Relaxed structures: SbTi on amorphous ZrO2

The learned potential PET-MAD made the oxide and the electrode by melting and quenching. DFT then relaxed the atoms toward forces of 0.1 eV/Å.

A periodic stack of oxide and electrode (O84Sb26Ti26Zr42), relaxed in r2SCAN:
178
Lattice="10.5 0 0 0 10.5 0 0 0 26.0041" pbc="T T T"
O 10.213 5.159 0.162
Zr 3.666 10.283 0.23
Zr 7.771 1.467 0.334
Zr 3.498 3.194 0.544
O 7.091 9.9 0.748
O 7.124 3.486 0.886
O 5.684 6.468 0.993
Zr 9.527 6.691 1.134
O 4.654 8.791 1.139
O 1.625 2.527 1.18
O 9.535 2.469 1.282
O 1.923 10.225 1.41
O 4.37 1.367 1.575
O 2.309 7.279 1.675
O 9.936 10.347 1.855
O 3.804 4.587 1.955
Zr 4.14 7.027 2.247
O 7.4 1.325 2.417
O 8.621 5.257 2.392
O 7.942 7.731 2.399
Zr 8.073 9.687 2.6
Zr 0.594 1.623 2.661
Zr 8.001 3.355 2.798
Zr 1.452 8.633 2.923
O 10.343 7.359 2.955
Zr 5.338 1.044 3.355
O 3.421 8.545 3.627
O 5.938 2.958 3.778
O 6.374 9.916 3.827
O 1.127 0.071 3.901
O 2.124 2.686 3.948
O 9.727 2.686 3.865
Zr 3.522 4.251 3.941
O 4.871 6.027 4.039
Zr 8.617 6.457 4.091
O 2.174 5.559 4.317
O 8.884 9.647 4.554
O 7.884 4.4 4.67
O 3.933 0.65 4.797
O 1.234 8.299 5.14
O 10.044 5.706 5.338
O 7.283 7.405 5.263
Zr 3.339 9.196 5.572
Zr 0.105 10.052 5.636
O 4.127 3.299 5.678
Zr 9.822 3.587 5.75
Zr 6.382 3.353 5.83
Zr 2.554 1.93 5.865
Zr 5.4 6.743 5.851
Zr 7.188 9.702 5.874
Zr 1.471 6.288 6.015
O 0.381 1.725 6.087
O 5.276 8.877 6.097
O 6.624 1.185 6.155
O 3.356 7.161 6.2
O 1.24 4.139 6.603
O 2.09 10.491 6.582
O 5.971 5.077 6.685
O 8.205 3.02 6.815
O 9.12 0.055 7.022
Ti 7.843 1.273 7.902
Ti 0.414 1.017 8.068
Ti 9.673 9.175 8.401
Ti 1.22 4.148 8.589
Sb 0.073 6.599 8.733
Sb 7.051 9.071 8.889
Sb 3.007 2.111 9.06
Sb 3.622 5.399 9.215
Sb 4.122 8.21 9.373
Sb 9.491 2.784 9.548
Sb 1.309 9.852 10.003
Sb 6.033 1.031 10.164
Sb 6.917 5.498 10.269
Ti 8.989 0.026 10.552
Ti 9.509 5.144 11.039
Ti 1.761 7.146 11.047
Ti 1.068 1.828 11.245
Ti 7.647 2.801 11.566
Ti 3.638 9.58 11.644
Ti 4.617 6.429 11.7
Sb 9.37 7.962 11.72
Sb 1.651 4.548 11.887
Ti 0.954 9.621 12.731
Sb 5.37 3.811 12.908
Ti 7.379 6.266 12.931
Ti 5.677 0.92 12.958
Sb 5.947 8.709 12.982
Sb 9.562 1.12 13.067
Sb 2.919 1.236 13.19
Sb 2.881 7.623 13.612
Sb 8.932 4.134 13.683
Ti 0.193 6.42 13.689
Ti 1.017 3.074 14.049
Ti 3.221 5.009 14.222
Ti 8.348 9.281 14.242
Ti 7.502 1.975 14.664
Ti 4.396 2.449 15.183
Ti 6.586 4.641 15.249
Ti 5.354 7.193 15.232
Ti 3.28 9.877 15.201
Sb 0.468 8.789 15.273
Sb 8.331 6.756 15.548
Ti 5.941 10.424 15.697
Sb 1.026 4.865 16.066
Sb 8.552 0.331 16.748
Sb 4.326 5.023 16.816
Ti 2.345 7.079 17.105
Sb 6.55 2.639 17.192
Ti 7.37 8.458 17.337
Sb 3.803 1.08 17.476
Sb 4.705 8.456 17.59
Sb 1.486 9.646 17.642
O 0.92 3.148 18.891
O 2.073 6.602 18.972
O 7.747 8.269 19.189
O 9.631 6.106 19.351
Zr 0.735 5.031 19.507
O 8.344 1.74 19.821
O 10.234 0.022 19.926
O 5.082 2.394 20.095
O 2.407 9.539 20.091
Zr 8.139 10.094 20.117
Zr 10.407 2.07 20.162
O 6.048 10.172 20.487
Zr 3.98 0.223 20.592
Zr 6.945 3.048 20.567
O 4.638 5.572 20.562
Zr 8.39 6.881 20.648
Zr 3.233 7.074 20.627
O 2.571 1.84 20.981
Zr 3.744 3.649 20.996
O 9.993 3.889 20.966
O 2.091 5.046 21.114
O 7.464 4.992 21.087
O 9.366 8.551 21.209
Zr 0.74 9.506 21.413
O 4.27 8.7 21.735
O 6.687 7.529 21.846
O 1.672 7.721 21.843
O 0.202 1.313 22.153
O 5.489 3.704 22.188
O 7.882 10.445 22.161
O 7.943 2.537 22.276
O 4.812 0.828 22.505
Zr 5.816 5.843 22.542
Zr 6.05 9.485 22.588
O 2.345 10.177 22.647
O 9.235 6.344 22.696
Zr 8.984 4.239 22.85
O 3.741 6.362 22.768
O 3.201 3.332 22.986
Zr 2.096 1.572 23.172
Zr 9.061 1 23.445
O 0.412 4.074 23.549
Zr 2.087 5.2 23.529
Zr 2.963 8.307 23.537
O 10.274 9.523 23.523
Zr 5.248 2.37 23.779
O 7.218 4.78 23.822
Zr 9.153 7.892 24.005
O 7.396 8.804 24.105
O 1.745 6.915 24.349
O 5.637 6.628 24.454
O 4.79 9.227 24.494
O 6.705 1.355 24.615
O 9.014 2.815 24.589
O 0.829 1.392 24.747
O 3.628 1.529 24.946
O 2.235 9.435 25.103
O 9.07 0.309 25.343
O 4.993 3.831 25.261
O 2.237 4.17 25.325
Zr 0.248 3.34 25.691
Zr 6.573 5.119 25.721
O 7.995 6.813 25.702
Zr 6.216 8.198 25.793
O 10.161 8.195 25.849
Zr 0.416 10.063 25.86

A periodic stack of oxide and electrode (O84Sb26Ti26Zr42), relaxed in r2SCAN:
178
Lattice="10.5 0 0 0 10.5 0 0 0 25.8213" pbc="T T T"
Zr 8.105 9.355 0.046
O 4.619 10.201 0.014
O 3.846 3.171 0.104
O 8.893 4.294 0.072
Zr 1.577 5.58 0.137
Zr 6.421 6.279 0.108
Zr 3.62 8.502 0.193
Zr 7.755 2.519 0.259
O 0.421 0.971 0.42
Zr 1.972 2.3 0.679
O 5.879 1.722 0.829
O 4.653 6.774 0.805
O 8.344 0.686 0.929
O 6.524 4.359 1.101
O 6.556 9.033 1.349
O 2.262 7.188 1.383
O 1.7 4.132 1.544
O 7.929 6.692 1.456
O 0.01 6.103 1.585
Zr 4.884 3.478 1.833
O 3.424 1.275 1.895
O 9.285 9.055 1.859
Zr 5.354 0.143 2.135
Zr 8.883 4.947 2.118
Zr 9.911 0.669 2.249
O 8.564 2.786 2.272
O 3.944 9.07 2.345
Zr 0.493 7.815 2.615
O 1.056 1.963 2.712
O 0.986 9.839 2.822
O 3.747 4.883 2.878
Zr 3.848 6.971 2.968
Zr 7.546 8.169 2.999
O 5.923 6.873 3.162
O 5.467 2.223 3.264
Zr 2.452 0.569 3.605
Zr 1.647 3.927 3.649
O 6.822 10.097 3.564
O 10.121 4.194 3.714
O 7.547 4.767 3.86
O 9.429 7.365 3.894
O 1.927 7.331 4.009
O 9.451 1.132 4.202
O 2.885 2.496 4.411
Zr 8.39 2.951 4.424
O 4.169 0.233 4.682
Zr 6.173 5.962 5.015
O 4.245 6.807 5.063
O 7.165 8.029 5.082
Zr 4.819 2.43 5.236
O 6.881 1.749 5.372
O 1.951 4.848 5.354
O 1.606 0.152 5.553
O 5.305 4.27 5.562
Zr 6.961 10.155 5.634
O 9.069 9.639 5.923
Zr 2.37 6.62 5.97
Zr 9.052 7.516 6.013
Zr 10.255 0.745 6.092
O 9.5 2.799 6.206
O 7.722 5.951 6.443
O 0.427 7.019 6.617
O 5.433 9.655 6.684
Zr 3.544 10.223 6.694
O 3.992 1.726 7.072
O 2.923 8.33 7.3
Ti 9.289 3.161 8.065
Ti 7.855 5.775 8.314
Sb 7.684 1.029 8.461
Ti 0.113 6.373 8.488
Sb 0.949 1.382 8.665
Sb 2.684 5.095 8.759
Sb 8.509 8.451 8.789
Ti 3.687 2.294 8.914
Sb 6.205 3.658 8.99
Ti 3.195 7.885 9.117
Sb 5.777 7.043 9.584
Sb 4.477 10.217 9.854
Sb 0.696 8.51 10.224
Ti 9.427 0.148 10.422
Ti 1.193 3.418 10.392
Sb 9.334 4.82 10.47
Ti 6.226 1.631 10.817
Ti 2.023 0.198 10.993
Ti 1.277 6.081 11.21
Ti 8.68 7.429 11.393
Ti 6.663 5.224 11.495
Sb 3.541 2.461 11.795
Sb 3.837 5.893 12.039
Ti 5.131 8.414 12.123
Sb 7.569 10.013 12.323
Sb 0.171 1.883 12.428
Ti 10.39 9.595 12.806
Ti 5.069 0.56 13.214
Sb 6.718 3.057 13.161
Ti 1.774 4.261 13.171
Ti 9.285 4.303 13.278
Sb 2.752 9.392 13.399
Sb 10.492 6.796 13.631
Sb 7.001 6.989 13.651
Ti 2.599 1.522 14.368
Ti 5.023 5.165 14.371
Ti 2.711 6.782 14.625
Ti 0.063 2.379 15.039
Ti 4.783 8.462 15.09
Ti 0.931 8.93 15.431
Sb 9.088 10.415 15.437
Ti 7.524 2.201 15.609
Sb 2.709 4.028 15.749
Sb 5.168 0.662 15.971
Sb 9.321 4.347 16.262
Sb 6.737 7.069 16.453
Sb 5.902 4.18 16.796
Sb 1.339 0.908 16.925
Sb 0.958 6.73 17.007
Sb 3.127 8.685 17.333
Ti 3.737 5.997 17.474
Ti 9.228 1.875 17.947
Zr 6.295 1.472 18.61
O 8.129 0.43 18.766
O 7.762 2.876 19.036
O 5.13 6.615 19.012
O 3.012 5.095 19.145
O 4.879 2.662 19.643
O 10.436 2.887 19.598
Zr 4.916 4.71 19.813
O 7.5 8.257 19.793
Zr 1.107 5.543 19.889
O 5.41 10.477 19.853
O 1.179 7.419 19.975
Zr 5.361 8.408 19.975
O 0.177 10.256 20.025
O 9.482 5.423 20.236
Zr 8.707 9.904 20.446
Zr 8.71 3.503 20.621
O 2.667 0.311 20.667
O 6.85 4.937 20.863
Zr 0.844 1.597 20.981
Zr 1.624 9.092 21.001
Zr 8.046 6.701 21.089
O 3.628 8.232 21.094
Zr 4.284 1.425 21.299
O 9.095 1.432 21.337
O 2.575 2.696 21.293
O 9.506 8.221 21.544
O 6.343 2.17 21.687
O 4.395 5.125 21.822
O 1.826 5.444 21.801
O 6.096 7.647 21.834
O 7.457 10.019 22.068
O 0.835 0.115 22.529
O 0.363 3.247 22.452
O 8.166 3.613 22.651
Zr 3.427 6.835 22.653
Zr 6.017 4.045 22.797
O 1.594 7.922 22.75
O 8.862 6.083 22.881
O 4.806 0.258 23.006
Zr 7.744 1.396 22.976
Zr 2.341 3.865 23.021
O 4.22 2.873 23.146
Zr 10.189 7.558 23.38
Zr 6.029 9.082 23.362
Zr 9.692 4.144 23.972
O 4.33 8.032 24.055
O 6.182 5.355 24.21
O 6.475 2.594 24.337
O 2.858 5.636 24.266
Zr 0.951 0.003 24.52
O 7.077 0.039 24.516
O 9.078 2.103 24.471
O 0.135 6.029 24.636
O 9.727 9.135 24.557
O 2.553 1.265 24.714
O 7.1 7.915 24.737
Zr 4.693 1.508 24.815
O 1.19 3.675 24.875
O 1.856 8.97 25.285

A periodic stack of oxide and electrode (O84Sb26Ti26Zr42), relaxed in r2SCAN:
178
Lattice="10.5 0 0 0 10.5 0 0 0 25.9081" pbc="T T T"
Zr 8.966 8.894 0.346
Zr 7.128 5.547 0.359
Zr 3.938 7.189 0.354
O 2.75 0.346 0.521
O 5.085 8.899 0.519
Zr 10.013 3.908 0.558
O 8.694 2.144 0.712
O 1.288 2.586 0.776
O 2.171 8.138 0.994
Zr 6.603 2.127 1.106
O 0.14 10.311 1.096
O 7.538 7.618 1.206
O 0.939 5.039 1.282
O 5.385 6.188 1.378
O 10.069 7.708 1.601
O 5.494 0.635 1.793
O 3.424 3.855 1.762
O 6.438 4.054 1.763
O 8.098 10.015 1.819
O 8.655 5.202 1.866
Zr 2.118 9.82 2.167
Zr 1.283 6.655 2.325
Zr 6.186 9.251 2.281
Zr 9.508 1.044 2.476
O 3.402 6.764 2.615
O 9.997 3.087 2.687
Zr 1.812 2.998 2.894
Zr 4.625 5.012 2.888
Zr 8.61 7.07 3.047
O 7.57 1.886 3.072
O 1.05 0.876 3.208
O 3.953 9.449 3.165
Zr 7.942 3.902 3.383
O 3.416 1.914 3.539
O 6.578 7.731 3.613
O 2.216 4.82 3.796
O 10.479 6.416 3.821
O 1.534 8.489 3.801
O 5.855 3.905 4.114
O 6.419 10.288 4.202
O 8.096 5.601 4.443
O 9.373 0.657 4.499
Zr 4.343 0.555 4.619
Zr 3.587 7.654 4.573
O 8.897 8.288 4.7
O 4.586 5.891 4.852
O 1.062 2.892 5.036
Zr 7.526 1.236 5.234
O 8.173 3.234 5.327
Zr 0.816 0.894 5.351
Zr 0.258 7.729 5.443
O 2.673 0.27 5.628
Zr 6.861 8.394 5.563
O 4.83 8.779 5.634
O 5.523 1.877 5.74
Zr 1.653 4.745 5.73
O 2.135 6.847 5.757
Zr 5.167 3.959 6.016
O 10.337 5.757 6.377
O 0.321 9.591 6.408
O 3.282 4.023 6.544
Zr 8.39 5.1 6.451
O 7.432 6.808 6.639
O 7.434 10.114 6.595
O 6.657 4.167 7.394
Sb 9.646 2.096 7.909
Ti 0.133 9.993 8.267
Ti 8.031 10.387 8.344
Sb 4.856 7.431 8.512
Sb 2.057 7.983 8.911
Ti 7.151 3.301 9.093
Sb 9.002 8.092 9.443
Sb 4.427 2.334 9.626
Ti 4.019 9.837 9.756
Sb 2.002 4.204 9.856
Sb 9.235 4.998 9.996
Sb 6.741 0.512 10.575
Sb 1.455 0.247 10.697
Ti 10.386 2.561 10.715
Sb 5.856 5.382 10.657
Ti 3.203 6.475 10.824
Ti 6.422 8.331 10.758
Ti 9.53 9.663 11.691
Ti 4.17 0.789 12.025
Ti 6.201 2.731 11.993
Sb 0.889 7.468 12.097
Ti 3.778 4.075 12.293
Sb 4.082 8.652 12.341
Ti 8.117 4.782 12.497
Ti 1.091 4.772 12.632
Sb 8.735 1.957 12.813
Sb 1.871 2.14 12.925
Sb 7.972 7.663 13.086
Ti 5.553 6.645 13.201
Ti 6.693 10.307 13.348
Ti 1.707 9.825 13.619
Sb 5.82 4.218 14.148
Ti 2.818 6.636 14.057
Ti 4.406 1.808 14.294
Sb 9.516 10.082 14.506
Ti 10.265 7.377 14.624
Sb 9.849 4.682 14.826
Ti 4.378 9.549 14.907
Ti 0.219 2.094 15.105
Ti 7.703 2.767 15.331
Sb 2.738 4.034 15.458
Ti 7.55 5.929 15.559
Ti 7.294 8.711 15.601
Sb 5.053 7.104 15.932
Sb 2.397 0.592 16.102
Sb 6.216 0.624 16.238
Sb 1.908 8.036 16.218
Ti 4.255 2.365 17.168
Ti 0.134 9.913 17.2
Sb 9.351 1.869 17.366
Sb 6.295 4.178 17.394
Sb 9.068 7.57 17.358
O 0.807 10.442 18.946
O 3.326 2.162 18.956
O 0.9 4.426 19.183
O 4.207 9.215 19.189
Zr 2.845 0.144 19.434
O 1.917 7.684 19.491
O 8.101 5.267 19.648
O 3.942 5.446 19.617
Zr 2.625 3.934 19.821
O 5.888 7.358 19.804
O 7.71 0.145 20.016
Zr 6.216 5.392 20.044
Zr 9.717 0.827 20.181
Zr 9.674 4.288 20.247
Zr 3.735 7.407 20.249
O 8.509 2.574 20.273
Zr 6.119 9.41 20.287
O 5.246 0.692 20.708
O 0.597 2.219 21.009
Zr 0.631 7.838 20.973
O 10.189 6.133 21.128
O 9.973 9.511 21.14
Zr 6.851 1.823 21.196
O 6.011 3.746 21.212
O 2.362 9.982 21.205
O 2.45 4.185 21.784
O 4.75 8.57 21.77
O 2.394 7.319 22.007
O 7.248 8.794 21.998
O 4.922 5.997 22.196
O 9.546 4.005 22.362
O 8.552 0.915 22.454
O 7.469 5.925 22.694
Zr 0.917 3.187 22.824
Zr 3.071 9.292 22.978
Zr 8.938 9.388 22.979
O 6.608 2.345 23.139
O 10.252 7.794 23.076
Zr 6.087 7.508 23.155
Zr 6.05 4.325 23.301
Zr 9.537 5.892 23.266
Zr 3.037 5.759 23.357
O 1.045 5.104 23.688
O 4.483 10.378 23.774
O 4.158 4.068 23.864
O 1.5 10.004 23.996
O 2.147 2.256 24.216
O 3.849 7.647 24.163
Zr 8.178 1.817 24.351
O 7.928 8.277 24.475
O 10.155 2.589 24.571
O 5.922 6.137 24.746
O 9.401 10.467 24.764
O 7.168 3.709 25.125
O 9.136 5.434 25.239
Zr 0.899 0.852 25.285
O 6.781 0.776 25.39
O 3.02 5.552 25.469
Zr 4.688 0.304 25.649
Zr 3.119 3.456 25.664
O 4.747 2.356 25.895
